Relaxed crystal structures

Gd2Mo2C2N (C2/m), relaxed in r2SCAN:
{"group": "C2/m", "cell": {"a": 11.671, "b": 3.356, "c": 5.7, "beta": 112.38}, "sites": [["Gd", "4i", 0.3938, 0, 0.1763], ["Mo", "4i", 0.1592, 0, 0.331], ["C", "4i", 0.251, 0, 0.7314], ["N", "2a", 0, 0, 0]]}

Gd2Mo2C3 (C2/m), relaxed in r2SCAN:
{"group": "C2/m", "cell": {"a": 11.894, "b": 3.364, "c": 5.768, "beta": 113.5}, "sites": [["Gd", "4i", 0.3916, 0, 0.1811], ["Mo", "4i", 0.1583, 0, 0.3241], ["C", "4i", 0.2501, 0, 0.7304], ["C", "2a", 0, 0, 0]]}

Mo4C3 (P-6m2), relaxed in r2SCAN:
{"group": "P-6m2", "cell": {"a": 5.726, "c": 2.847}, "sites": [["Mo", "3j", 0.1656, 0.8344, 0], ["Mo", "1e", "2/3", "1/3", 0], ["C", "3k", 0.498, 0.502, 0.5]]}

MoN (I41md), no spin, relaxed in r2SCAN:
{"group": "I4_1md", "cell": {"a": 2.855, "c": 9.87}, "sites": [["Mo", "4a", 0, 0, 0], ["N", "4a", 0, 0, 0.4239]]}

Mo3C2 (Pmn21), relaxed in r2SCAN:
{"group": "Pmn2_1", "cell": {"a": 3.003, "b": 7.504, "c": 5.167}, "sites": [["Mo", "2a", 0, 0.1856, 0.0174], ["Mo", "2a", 0, 0.8182, 0], ["Mo", "2a", 0, 0.5007, 0.3239], ["C", "2a", 0, -0.0074, 0.3423], ["C", "2a", 0, 0.3468, 0.6685]]}

MoC (P-6m2), relaxed in r2SCANh:
{"group": "P-6m2", "cell": {"a": 2.9, "c": 2.811}, "sites": [["Mo", "1a", 0, 0, 0], ["C", "1d", "1/3", "2/3", 0.5]]}
